Relaxed structures from a DFT study of gaseous C6H6; name: benzene

They can include metastable forms and fragments. An ion may have rearranged or come apart. Learned potentials proposed many of the starting structures.

The neutral form of the molecule with SMILES c1ccccc1 (6 C and 6 H atoms, singlet), relaxed in ωB97X-D3(BJ):
12
pbc="F F F"
C -1.223 -0.661 0.015
C -1.183 0.727 -0.056
C 0.039 1.388 -0.07
C 1.223 0.661 -0.014
C 1.183 -0.727 0.055
C -0.039 -1.388 0.069
H -2.177 -1.176 0.026
H -2.107 1.294 -0.1
H 0.07 2.471 -0.124
H 2.177 1.176 -0.024
H 2.107 -1.294 0.098
H -0.07 -2.471 0.124

The cation of the molecule with SMILES c1ccccc1 (6 C and 6 H atoms, charge +1, doublet), relaxed in ωB97X-D3(BJ):
12
pbc="F F F"
C -1.233 -0.702 0.015
C -1.169 0.721 -0.058
C 0.075 1.416 -0.073
C 1.233 0.702 -0.015
C 1.169 -0.721 0.058
C -0.075 -1.416 0.073
H -2.2 -1.191 0.024
H -2.093 1.29 -0.104
H 0.08 2.498 -0.129
H 2.2 1.191 -0.024
H 2.093 -1.29 0.104
H -0.08 -2.498 0.129
